Relaxed structures: amorphous SiO2/HfO2 with an oxide layer of 50% Ce and 50% Yb

Each slab has the added oxide between SiO2 below and HfO2 above. Learned potentials melted, quenched and relaxed it. DFT then relaxed only its middle, for up to 12 steps.

A slab (Ce4Hf24O110Si24Yb4), relaxed in r2SCAN:
166
Lattice="10.5 0 0 0 10.5 0 0 0 29" pbc="T T F"
O 8.751 1.072 5.09
O 0.899 1.515 5.207
O 9.747 3.645 5.298
O 7.981 8.925 5.367
O 6.188 0.344 5.568
O 3.649 1.097 5.622
O 9.071 6.394 5.574
Si 9.928 2.061 5.678
Si 7.746 10.481 5.807
O 7.373 4.471 5.946
Si 8.949 4.845 6.079
Si 2.13 1.106 6.205
Si 8.864 7.868 6.249
O 10.311 8.581 6.328
Si 5.07 1.144 6.42
O 5.533 2.681 6.586
O 1.906 10.106 6.782
Si 6.373 3.944 7.097
O 9.815 1.931 7.307
O 2.064 2.247 7.339
O 8.029 0.079 7.413
O 5.334 5.141 7.438
Si 0.784 9.171 7.465
O 9.45 4.824 7.636
O 8.181 7.773 7.734
O 4.922 0.519 7.92
Si 9.256 0.728 8.245
O 1.421 7.861 8.151
O 7.304 3.575 8.39
O 10.433 10.126 8.477
O 3.167 4.187 8.587
Si 4.35 5.271 8.706
Si 2.384 2.801 8.802
O 3.718 6.763 8.786
Si 8.443 4.616 8.942
Si 2.653 7.872 9.22
O 3.273 9.372 9.241
Si 4.088 0.271 9.302
Si 8.5 7.478 9.321
O 7.785 6.009 9.474
O 3.197 1.61 9.555
O 0.981 2.922 9.601
O 9.137 1.413 9.686
O 10.009 7.193 9.826
O 5.072 4.984 10.119
O 9.164 3.925 10.213
O 8.011 8.793 10.181
Si 10.076 2.591 10.297
O 5 0.138 10.628
O 2.021 7.437 10.633
O 5.7 2.641 11.021
Si 0.544 6.924 11.071
O 7.347 0.613 11.519
Si 5.132 4.099 11.463
O 0.571 5.366 11.508
Si 8.208 9.746 11.492
Si 5.811 1.142 11.603
O 9.724 10.218 11.818
O 10.323 2.269 11.888
O 3.71 3.968 12.221
O 0.109 7.784 12.356
O 6.186 4.773 12.467
Si 10.495 0.812 12.767
O 7.667 8.872 12.763
O 8.587 5.754 12.924
O 1.546 0.512 13.03
Hf 10.288 4.385 12.999
O 5.419 1.133 13.175
O 8.352 3.34 13.421
Si 7.444 4.727 13.45
O 5.035 8.272 13.516
O 1.5 3.606 13.609
Si 3.041 4.126 13.728
Si 6.509 8.621 13.937
Ce 9.485 7.653 14.11
O 9.676 0.964 14.172
O 3.206 5.598 14.315
Ce 3.268 0.94 14.371
O 0.078 5.681 14.49
Ce 7.338 1.587 14.726
O 3.723 2.992 14.71
O 7.281 7.37 14.654
O 6.928 4.749 14.988
Yb 3.696 7.475 15.033
O 6.724 9.864 15.002
O 10.438 9.125 15.266
O 3.761 9.743 15.477
O 1.667 1.298 16.05
Hf 10.449 0.379 16.198
O 5.858 1.701 16.207
O 8.78 1.639 16.432
Hf 7.025 6.22 16.358
O 5.367 7.426 16.375
Yb 0.476 5.93 16.506
O 8.987 6.873 16.515
O 2.194 7.206 16.652
Yb 5.454 9.563 16.871
O 7.067 4.322 17.619
O 0.17 4.109 17.657
O 3.894 4.226 17.819
Hf 5.537 2.933 17.87
O 0.293 9.463 17.893
Ce 2.082 2.727 17.978
O 7.268 9.442 18.128
O 0.114 1.484 18.171
O 3.951 1.53 18.231
Hf 8.938 2.679 18.288
O 7.224 6.769 18.33
O 3.821 9.164 18.349
O 0.221 6.922 18.454
Hf 8.877 7.898 18.549
Hf 1.993 8.075 18.459
O 7.132 1.823 18.576
Hf 0.239 0.056 19.697
Hf 3.597 0.121 19.715
Hf 7.388 0.168 19.707
O 2.078 4.029 19.71
O 8.84 4.092 19.675
Hf 3.855 5.12 19.739
Yb 0.204 5.194 19.707
Hf 7.129 5.287 19.686
O 5.549 3.868 19.764
O 2.389 6.633 19.869
O 9.079 9.36 19.939
O 1.87 9.378 20.011
O 1.972 1.364 20.077
O 9.054 1.399 20.123
O 5.484 0.633 20.21
O 5.406 6.407 20.213
O 8.873 6.625 20.194
O 0.24 0.127 21.824
O 3.742 0.122 21.822
O 7.246 0.121 21.823
O 0.248 5.378 21.829
O 3.74 5.37 21.827
O 7.241 5.371 21.825
O 3.743 2.648 22.019
O 7.245 2.647 22.018
O 0.243 2.655 22.015
O 0.245 7.903 22.018
O 3.743 7.897 22.021
O 7.245 7.897 22.019
Hf 1.991 1.536 22.305
Hf 5.493 1.534 22.306
Hf 8.995 1.535 22.308
Hf 1.993 6.784 22.313
Hf 5.493 6.784 22.31
Hf 8.995 6.786 22.309
Hf 0.244 4.121 23.41
Hf 3.742 4.119 23.41
Hf 7.244 4.119 23.408
Hf 0.244 9.373 23.409
Hf 3.744 9.371 23.407
Hf 7.245 9.37 23.408
O 1.992 0.165 23.777
O 5.493 0.163 23.779
O 8.992 0.164 23.783
O 1.991 2.971 23.834
O 5.494 2.971 23.833
O 8.995 2.972 23.836
O 1.994 5.414 23.789
O 5.492 5.412 23.782
O 8.991 5.413 23.78
O 1.994 8.225 23.837
O 5.494 8.222 23.833
O 8.995 8.222 23.836

A slab (Ce4Hf24O110Si24Yb4), relaxed in r2SCAN:
166
Lattice="10.5 0 0 0 10.5 0 0 0 30" pbc="T T F"
O 8.5 3.417 5.267
O 6.526 1.433 5.785
Si 7.221 2.867 6.186
O 3.839 0.305 6.355
O 5.876 3.805 6.399
Si 9.366 3.855 6.656
Si 5.399 0.698 6.751
O 9.153 5.465 6.808
O 0.466 3.497 6.876
O 6.089 9.77 7.019
O 1.533 9.385 7.206
Si 2.679 0.043 7.502
O 8.234 2.994 7.538
O 3.312 3.668 7.499
O 7.688 7.738 7.597
O 1.906 1.447 7.734
Si 4.943 3.433 7.71
Si 1.785 3.06 7.801
O 5.182 1.82 7.941
Si 8.811 6.591 7.929
O 10.291 7.312 8.121
Si 6.584 8.789 8.186
Si 1.046 8.331 8.385
O 2.461 7.602 8.828
O 5.242 8.067 8.809
O 3.459 9.999 8.848
O 5.672 4.279 8.889
O 8.081 5.749 9.127
O 7.314 9.8 9.235
O 1.367 3.552 9.297
Si 3.756 8.474 9.38
O 0.505 9.265 9.599
Si 6.89 4.938 9.864
O 7.711 3.78 10.609
O 7.309 1.302 10.785
Si 7.549 10.234 10.775
Si 1.272 3.514 10.892
O 3.762 8.004 10.94
O 6.421 5.916 11.146
Si 10.495 9.109 11.102
O 2.759 2.952 11.282
O 0.901 5.039 11.303
O 9.036 9.8 11.27
O 3.821 5.239 11.425
O 10.376 7.527 11.398
Si 7.061 2.668 11.575
O 5.452 3.028 11.582
O 0.218 2.588 11.698
O 6.449 9.645 11.846
Si 4.026 3.699 11.923
Si 3.546 6.76 11.977
O 1.159 9.768 11.993
Si 0.573 6.321 12.233
Si 6.29 6.33 12.717
O 2.084 6.834 12.662
O 7.801 2.63 13.005
O 4.787 6.883 13.031
O 7.265 7.63 13.142
O 2.736 0.965 13.316
O 9.983 5.926 13.354
Si 6.71 9.187 13.377
Si 1.533 10.351 13.446
O 3.892 3.466 13.537
Ce 9.907 2.672 13.681
O 6.715 5.305 13.91
O 0.159 0.547 13.976
O 7.736 10.084 14.213
Si 3.061 2.24 14.261
O 5.38 9.257 14.356
O 1.95 9.189 14.499
O 1.713 2.83 14.938
Ce 8.555 6.559 14.951
O 9.832 8.062 15.349
O 9.048 1.844 15.436
O 9.668 4.494 15.442
O 1.583 5.853 15.403
O 4.006 1.808 15.542
Yb 9.467 10.227 15.606
Ce 6.179 0.94 15.817
Si 5.103 8.426 15.804
O 6.332 7.348 15.895
O 3.765 7.555 15.931
Yb 5.763 5.037 15.993
O 6.614 2.933 16.153
Si 0.475 5.079 16.238
Ce 1.681 7.925 16.194
O 4.851 9.745 16.795
O 0.656 9.981 16.935
O 7.69 10.435 16.936
Yb 2.719 2.855 16.995
Yb 8.674 3.19 16.964
O 4.079 4.518 17.128
O 7.632 5.194 17.054
O 0.807 3.833 17.24
O 0.04 6.2 17.388
O 2.598 1.138 18.489
O 9.074 1.637 18.508
O 5.875 1.155 18.609
O 2.486 9.03 18.724
O 2.481 6.276 18.807
O 5.783 6.362 18.814
O 5.943 3.833 18.936
O 9.466 9.396 18.93
Hf 0.87 10.328 18.876
Hf 4.311 10.297 18.94
Hf 7.678 0.016 19.002
O 2.49 3.755 19.029
O 9.329 4.224 18.954
O 6.042 9.16 18.976
Hf 0.808 5.067 19.064
Hf 4.176 5.11 19.147
Hf 7.454 5.169 19.075
O 0.635 1.399 20.215
O 0.468 6.698 20.237
O 7.895 6.77 20.174
Hf 9.368 2.62 20.294
Hf 2.448 7.714 20.306
Hf 5.93 7.757 20.339
Hf 2.458 2.349 20.405
Hf 5.906 2.434 20.354
Hf 9.454 8.047 20.406
O 4.182 1.258 20.486
O 7.662 1.38 20.559
O 4.159 6.621 20.644
O 4.161 9.123 20.701
O 4.211 3.826 20.829
O 0.658 3.887 20.799
O 7.654 3.921 20.819
O 0.798 9.176 20.759
O 7.711 9.194 20.84
O 2.442 2.734 22.449
O 9.445 2.742 22.447
O 2.444 7.986 22.44
O 5.943 7.99 22.444
O 9.443 7.991 22.448
O 5.939 2.738 22.451
O 2.445 0.013 22.642
O 5.945 0.017 22.637
O 9.445 0.018 22.634
O 2.443 5.26 22.636
O 5.945 5.264 22.639
O 9.442 5.269 22.645
Hf 0.69 4.149 22.931
Hf 4.193 4.145 22.93
Hf 7.694 4.152 22.932
Hf 0.694 9.4 22.926
Hf 4.195 9.399 22.926
Hf 7.695 9.401 22.927
Hf 2.444 1.483 24.033
Hf 5.945 1.483 24.032
Hf 9.445 1.485 24.029
Hf 2.444 6.733 24.024
Hf 5.944 6.736 24.027
Hf 9.444 6.739 24.033
O 0.69 2.777 24.405
O 4.189 2.778 24.409
O 7.696 2.777 24.402
O 4.194 5.587 24.45
O 0.696 8.029 24.399
O 4.193 8.028 24.398
O 7.693 8.03 24.4
O 0.692 0.335 24.455
O 4.197 0.336 24.454
O 7.695 0.335 24.455
O 0.696 5.588 24.456
O 7.691 5.588 24.461

A slab (Ce4Hf24O110Si24Yb4), relaxed in r2SCAN:
166
Lattice="10.5 0 0 0 10.5 0 0 0 29" pbc="T T F"
O 1.021 2.878 5.275
O 8.848 3.365 5.255
O 9.662 0.844 5.405
O 3.728 3.622 5.44
O 8.934 8.699 5.402
O 1.872 5.429 5.462
O 8.555 5.945 5.484
O 5.6 1.878 5.743
O 6.349 4.383 5.737
Si 10.038 2.383 5.795
Si 2.183 3.877 5.87
Si 7.954 4.515 6.001
O 3.03 7.819 6.089
Si 8.817 10.15 6.137
Si 5.149 3.364 6.189
Si 9.135 7.288 6.204
O 4.617 9.996 6.257
O 7.244 10.468 6.254
Si 1.817 6.752 6.417
O 0.26 7.228 6.381
Si 5.798 0.552 6.633
Si 4.233 8.568 6.924
O 5.679 7.827 7.119
O 10.024 2.492 7.423
O 2.139 3.711 7.491
O 8.171 4.303 7.616
O 8.223 7.359 7.563
O 9.385 9.998 7.638
O 4.959 3.397 7.816
O 2.187 6.271 7.928
O 5.723 0.973 8.216
Si 6.803 7.678 8.288
Si 9.48 3.697 8.364
O 3.749 8.803 8.438
O 1.15 9.013 8.436
O 0.044 4.913 8.467
Si 1.66 4.864 8.524
Si 5.101 2.26 8.94
Si 10.202 9.527 8.919
O 6.924 9.152 8.969
O 3.609 1.897 9.44
Si 2.441 8.858 9.4
O 6.429 6.664 9.517
O 0.057 0.48 9.688
O 9.198 2.881 9.749
O 2.093 4.593 10.037
O 9.523 8.546 9.988
O 5.944 2.542 10.302
O 8.199 0.431 10.534
Si 9.495 1.426 10.473
O 1.998 7.783 10.497
Si 7.178 9.677 10.465
O 2.693 10.186 10.467
Si 3.035 1.227 10.765
Si 6.012 7.191 11.034
O 4.687 8.034 11.088
O 5.902 10.469 11.064
O 2.002 2.316 11.378
O 7.277 8.274 11.393
Si 2.258 3.979 11.519
Si 5.925 1.508 11.565
O 3.793 4.301 11.94
O 4.245 1.363 12.003
O 9.909 1.746 11.992
O 5.846 5.963 12.096
Ce 9.736 7.787 12.059
Yb 3.001 8.405 12.218
O 1.21 4.37 12.672
O 6.708 1.922 12.854
Si 4.532 5.396 12.899
O 8.889 6.152 13.048
O 1.092 7.711 13.177
O 3.41 6.534 13.322
O 2.712 10.253 13.279
O 9.11 9.229 13.508
Si 3.721 0.918 13.623
Ce 0.489 2.45 13.664
O 3 2.274 14.058
O 4.97 4.766 14.314
O 4.865 0.5 14.702
O 9.401 1.1 14.752
Hf 1.883 6.849 14.778
Yb 7.165 1.577 14.885
Hf 8.953 5.594 14.9
Si 9.16 9.972 14.942
O 5.205 8.048 14.962
O 9.077 3.642 15.076
O 0.222 6.108 15.508
O 1.039 2.75 15.637
O 2.401 8.569 15.63
Yb 3.78 3.361 15.669
O 7.701 10.012 15.713
O 5.981 3.016 15.841
Yb 5.253 6.235 15.919
O 10.335 9.422 15.871
O 3.022 5.444 16.012
O 7.484 6.317 16.004
Hf 4.295 9.334 16.025
Hf 9.902 2.729 16.821
O 7.994 1.84 17.091
O 2.973 0.179 17.185
Hf 1.253 9.657 17.178
O 4.075 7.574 17.42
O 5.395 10.004 17.608
O 0.23 1.044 17.693
O 4.286 2.776 17.679
Hf 6.418 3.157 17.736
O 5.898 5.197 17.842
O 8.944 7.889 17.838
O 0.607 4.028 17.937
O 8.424 4.328 17.922
O 1.206 7.744 17.88
Ce 2.212 5.822 18.135
Hf 7.584 6.378 18.08
Ce 7.53 10.14 18.096
Hf 4.144 1.016 18.733
O 6.502 7.89 18.838
O 6.145 1.537 18.959
Hf 4.596 7.976 19.311
O 0.802 9.705 19.297
Hf 9.846 4.494 19.409
Hf 10.19 7.943 19.365
O 2.511 1.955 19.592
O 0.649 6.072 19.63
Hf 0.658 1.169 19.685
O 9.589 2.527 19.729
O 8.631 6.149 19.837
O 3.495 6.33 19.789
O 8.701 9.592 19.819
O 3.7 9.672 19.803
O 4.723 0.861 21.496
O 9.97 0.858 21.476
O 4.721 4.36 21.495
O 9.971 4.353 21.48
O 4.724 7.855 21.494
O 9.971 7.859 21.478
O 2.195 0.857 21.683
O 7.442 0.854 21.68
O 2.197 4.354 21.686
O 7.442 4.356 21.673
O 2.198 7.859 21.685
O 7.443 7.854 21.67
Hf 3.313 2.605 21.981
Hf 8.56 2.606 21.958
Hf 3.314 6.107 21.978
Hf 8.562 6.105 21.958
Hf 3.312 9.608 21.977
Hf 8.559 9.605 21.957
Hf 0.719 0.855 23.066
Hf 5.978 0.853 23.077
Hf 0.723 4.352 23.068
Hf 5.979 4.355 23.075
Hf 0.722 7.856 23.066
Hf 5.98 7.852 23.073
O 9.928 2.605 23.433
O 9.929 6.106 23.432
O 4.683 9.608 23.449
O 9.927 9.611 23.431
O 1.87 2.603 23.502
O 4.684 2.609 23.454
O 7.127 2.606 23.491
O 1.869 6.105 23.495
O 4.683 6.107 23.454
O 7.127 6.105 23.489
O 1.868 9.606 23.498
O 7.126 9.599 23.491

A slab (Ce4Hf24O110Si24Yb4), relaxed in r2SCAN:
166
Lattice="10.5 0 0 0 10.5 0 0 0 30" pbc="T T F"
O 0.058 4.29 5.491
O 0.013 8.662 5.483
O 9.067 2.102 5.599
O 8.322 10.027 5.561
O 1.52 6.485 5.733
O 8.272 7.332 5.756
O 2.578 8.879 5.822
O 6.614 1.457 5.88
O 2.605 4.09 5.856
O 8.034 4.657 5.953
Si 9.034 8.709 6.132
Si 8.101 0.973 6.235
Si 9.26 3.594 6.16
Si 1.323 4.971 6.23
Si 1.286 8.006 6.211
O 4.821 10.1 6.246
O 4.25 2.17 6.34
O 4.728 7.453 6.377
Si 5.319 1.043 6.736
O 4.949 4.838 6.678
Si 3.943 8.838 6.673
Si 3.852 3.66 6.768
Si 8.076 6.075 6.76
Si 5.199 6.271 7.383
O 6.773 6.34 7.644
O 9.481 3.463 7.777
O 9.29 6.03 7.841
O 1.049 8.034 7.823
O 9.126 8.83 7.757
O 8.233 0.871 7.858
O 1.112 4.947 7.858
O 5.707 0.946 8.326
O 3.523 3.583 8.328
O 3.565 8.89 8.252
Si 10.117 4.784 8.481
O 4.507 6.543 8.83
Si 10.39 8.672 8.759
Si 7.152 0.854 9.077
O 1.491 1.993 9.105
O 0.273 10.166 9.166
Si 3.009 2.51 9.403
O 3.718 1.041 9.547
Si 3.653 7.828 9.48
O 9.684 4.715 10.034
O 10.125 7.726 10.029
Si 0.812 0.86 10.056
O 7.592 2.092 10.077
O 7.237 10.085 10.115
O 2.488 7.15 10.298
O 4.086 9.071 10.677
Si 3.523 0.1 10.846
O 3.187 3.209 10.828
O 10.114 1.526 10.87
O 1.883 0.191 11.128
Si 8.663 2.04 11.31
Si 8.693 4.908 11.337
O 7.077 5.083 11.274
Si 9.91 7.67 11.635
Si 7.576 9.85 11.704
O 8.883 8.913 11.907
O 4.174 1.007 12.088
O 8.835 3.443 12.084
O 9.293 6.224 12.064
Si 3.806 2.701 12.248
O 4.789 6.111 12.247
O 8.118 0.852 12.336
Yb 2.977 7.141 12.343
O 5.232 3.457 12.438
Si 5.893 4.981 12.443
O 0.76 7.899 12.496
O 6.432 9.462 12.706
O 2.656 2.958 13.298
O 3.036 8.995 13.448
O 6.634 5.093 13.906
Ce 1.082 9.59 14.004
Yb 4.836 10.043 13.977
O 2.705 6.111 14.236
O 0.103 1.038 14.355
Yb 8.501 0.395 14.61
O 9.645 9.048 14.743
O 3.716 1.12 14.968
Yb 1.85 2.296 15.065
O 6.335 0.564 15.234
Si 7.072 4.623 15.404
O 8.698 4.551 15.549
O 5.048 8.669 15.653
O 6.315 3.229 15.778
Ce 3.534 5.926 15.945
O 3.401 3.665 16.105
Hf 4.779 2.101 16.35
O 1.173 9.626 16.352
O 6.423 5.707 16.489
O 0.791 3.473 16.558
O 8.262 10.054 16.577
Hf 10.135 5.094 16.831
O 1.49 6.234 16.774
Hf 9.856 8.826 16.834
Hf 6.278 9.645 16.759
O 9.025 7.023 16.886
O 2.671 1.452 17.222
O 5.352 0.598 17.785
Hf 2.272 3.268 18.117
Hf 7.358 6.46 18.115
O 8.685 4.766 18.271
O 3.389 5.203 18.27
O 6.464 8.298 18.284
O 4.427 2.897 18.406
O 0.69 8.066 18.382
Ce 2.083 10.186 18.401
O 9.555 9.892 18.748
O 0.76 4.806 18.788
O 3.476 8.167 18.808
O 0.875 1.861 18.892
Hf 2.026 6.59 18.966
Ce 9.524 1.51 19.614
O 5.796 6.201 19.562
O 8.727 6.941 19.578
Hf 5.09 1.266 19.675
Hf 4.482 4.561 19.94
O 3.363 0.5 20.041
Hf 5.122 8.187 19.99
Hf 9.658 5.124 20.063
Hf 10.069 8.416 20.101
O 2.804 3.382 20.348
O 6.093 10.069 20.306
O 5.942 2.99 20.354
O 1.148 9.634 20.445
O 8.704 3.268 20.58
O 0.631 6.694 20.555
O 3.142 6.058 20.705
O 8.726 0.604 21.392
O 0.708 1.341 21.61
O 3.839 8.788 21.595
O 0.499 4.451 21.725
O 8.777 5.551 21.794
O 5.36 4.765 21.911
O 8.949 8.382 21.85
O 6.264 8.14 21.992
Hf 1.868 2.934 22.156
Hf 6.852 3.247 22.177
Hf 2.153 10.089 22.192
O 6.157 1.325 22.332
Hf 7.294 9.985 22.259
Hf 1.76 6.196 22.414
O 1.302 8.165 22.528
O 3.18 1.485 22.683
Hf 7.431 6.669 22.939
Hf 9.851 1.17 23.102
O 8.485 2.665 23.224
O 2.796 4.391 23.163
Hf 9.64 4.478 23.319
Hf 4.639 8.305 23.395
O 7.362 4.741 23.626
O 3.343 6.719 23.621
Hf 10.024 8.449 23.561
O 0.448 2.859 23.745
Hf 4.65 4.978 23.726
O 0.672 10.221 23.712
Hf 4.766 1.076 23.765
O 0.223 6.138 23.805
O 8.674 10.127 23.768
O 3.445 9.867 23.925
O 5.958 9.886 23.885
O 5.097 3.026 24.24
O 5.728 6.691 24.159
O 8.49 7.427 24.332

A slab (Ce4Hf24O110Si24Yb4), relaxed in r2SCAN:
166
Lattice="10.5 0 0 0 10.5 0 0 0 29" pbc="T T F"
O 4.976 3.59 5.125
O 7.311 4.863 5.177
O 5.118 6.359 5.185
O 6.064 8.851 5.237
O 5.819 0.955 5.326
O 8.697 2.614 5.431
O 8.28 0.032 5.458
O 0.345 1.408 5.504
O 3.318 1.573 5.604
Si 5.746 4.946 5.641
O 3.46 8.271 5.84
Si 4.845 2.131 5.877
O 9.864 5.05 5.935
Si 5.002 7.804 5.915
Si 6.719 10.214 5.862
Si 9.296 1.217 6.007
Si 8.514 4.124 5.989
Si 1.825 1.175 6.181
O 1.703 10.051 6.187
O 1.164 7.209 6.392
Si 2.095 8.552 6.667
Si 0.31 5.913 6.966
O 5.679 4.941 7.274
O 5.481 2.404 7.387
O 1.847 2.175 7.469
O 7.958 3.794 7.486
O 5.318 7.782 7.515
O 6.62 9.999 7.499
O 9.252 0.925 7.637
O 1.253 4.799 7.699
Si 6.4 3.652 7.958
O 9.771 6.56 7.992
O 2.117 8.838 8.266
Si 1.799 3.466 8.448
Si 5.643 9.071 8.448
O 8.858 8.914 8.666
O 4.357 10.012 8.766
Si 9.027 0.03 8.959
Si 9.558 7.542 9.245
O 3.172 3.788 9.265
O 6.413 3.639 9.524
O 0.743 2.934 9.59
O 10.406 0.337 9.785
Si 2.049 8.145 9.769
O 6.349 8.472 9.758
O 7.814 0.647 9.887
O 0.525 7.613 9.929
O 3.29 7.101 10.041
O 8.562 6.872 10.331
Ce 3.533 0.413 10.624
Si 0.286 1.723 10.598
Ce 5.341 7.001 10.778
Si 3.395 3.845 10.905
O 2.2 9.206 10.988
Si 6.348 3.839 11.104
O 4.86 4.605 11.239
O 9.388 2.204 11.3
Si 7.994 1.364 11.351
O 3.854 2.393 11.392
O 1.472 1.347 11.606
O 2.17 4.668 11.55
O 7.297 5.057 11.556
O 6.787 2.42 11.72
O 4.675 9.554 11.73
Si 8.595 6.075 11.758
O 9.994 5.29 11.872
O 8.051 0.221 12.476
Si 0.898 4.858 12.594
O 5.301 7.234 12.802
O 8.129 7.031 12.951
Ce 3.392 8.592 13.231
O 0.714 3.472 13.36
O 1.245 6.19 13.52
O 10.416 10.446 13.788
O 2.956 10.457 13.836
Si 8.815 0.139 13.939
Ce 1.333 1.503 14.119
Hf 6.791 8.057 14.13
O 3.066 4.79 14.554
O 8.655 1.577 14.665
O 8.081 9.414 14.676
O 3.613 2.214 14.802
O 5.064 9.039 14.815
Si 2.082 6.032 14.938
O 3.053 7.332 15.083
Si 3.106 3.53 15.585
O 6.688 6.931 15.661
Yb 4.223 0.408 15.799
O 1.545 3.174 15.979
O 6.706 3.837 16.222
O 1.185 5.855 16.254
O 2 0.434 16.351
O 6.427 0.889 16.418
Hf 7.993 2.284 16.378
O 9.354 3.852 16.416
Yb 8.039 5.503 16.577
Yb 4.701 7.562 16.654
O 3.897 4 16.847
Hf 0.609 4.154 17.524
O 9.57 1.602 17.662
O 4.843 9.536 17.694
Hf 5.542 3.961 17.948
O 9.775 5.891 17.912
O 3.016 7.801 17.867
Hf 0.874 0.568 17.956
O 4.522 1.903 17.979
O 4.895 5.902 17.995
O 10.451 9.234 18.047
Yb 0.998 7.263 18.279
Hf 6.032 0.54 18.377
O 7.105 2.433 18.5
O 7.269 5.035 18.507
O 1.556 2.513 18.604
O 1.829 5.244 18.745
O 7.835 7.691 18.945
O 2.368 0.181 19.263
O 7.681 0.142 19.421
Hf 3.297 2.032 19.532
Hf 8.831 2.039 19.541
Hf 3.523 5.992 19.511
Hf 3.57 9.002 19.507
Hf 9.025 9.129 19.511
Hf 8.654 5.932 19.564
O 4.447 3.909 19.834
O 9.678 3.886 19.803
O 4.782 0.445 20.049
O 10.156 0.541 20.017
O 10.095 7.421 20.076
O 4.859 7.536 20.076
O 2.251 7.567 20.075
O 3.615 5.698 21.646
O 8.863 5.703 21.646
O 3.613 9.214 21.643
O 8.861 9.213 21.642
O 3.613 2.205 21.651
O 8.864 2.201 21.65
O 0.888 2.203 21.849
O 6.139 2.199 21.84
O 0.886 5.7 21.843
O 6.137 5.696 21.846
O 0.886 9.204 21.839
O 6.135 9.199 21.843
Hf 5.02 0.45 22.132
Hf 10.27 0.453 22.134
Hf 5.02 3.946 22.137
Hf 10.272 3.949 22.137
Hf 5.026 7.448 22.133
Hf 10.273 7.453 22.13
Hf 2.357 2.201 23.237
Hf 7.603 2.197 23.232
Hf 2.358 5.7 23.228
Hf 7.608 5.697 23.231
Hf 2.357 9.204 23.227
Hf 7.608 9.201 23.228
O 8.895 0.449 23.607
O 3.646 0.453 23.605
O 3.648 3.951 23.609
O 8.896 3.952 23.606
O 3.65 7.454 23.599
O 8.9 7.454 23.599
O 1.204 0.45 23.661
O 6.453 0.45 23.657
O 6.456 3.945 23.662
O 1.208 3.954 23.663
O 6.461 7.448 23.658
O 1.211 7.452 23.651
